Relaxed surfaces of Au5Mg4Hg2 (I4/mmm)

Miller indices refer to the conventional cell with roughly a = 3.3 Å, c = 37.3 Å. A slab's termination, or an adsorbate's site, needn't be the most stable one. Unless it was free, the lattice is the bulk crystal's, which may come from another functional.

A (001) slab (5 Au, 2 Hg and 4 Mg atoms), relaxed in r2SCAN:
11
Lattice="3.2813 0 0 0 3.2813 0 0 0 31.0846" pbc="T T F"
Hg 0 0 7.068
Au 1.641 1.641 9.078
Mg 0 0 10.644
Au 1.641 1.641 12.315
Mg 0 0 13.91
Au 1.641 1.641 15.542
Mg 0 0 17.175
Au 1.641 1.641 18.769
Mg 0 0 20.441
Au 1.641 1.641 22.006
Hg 0 0 24.016
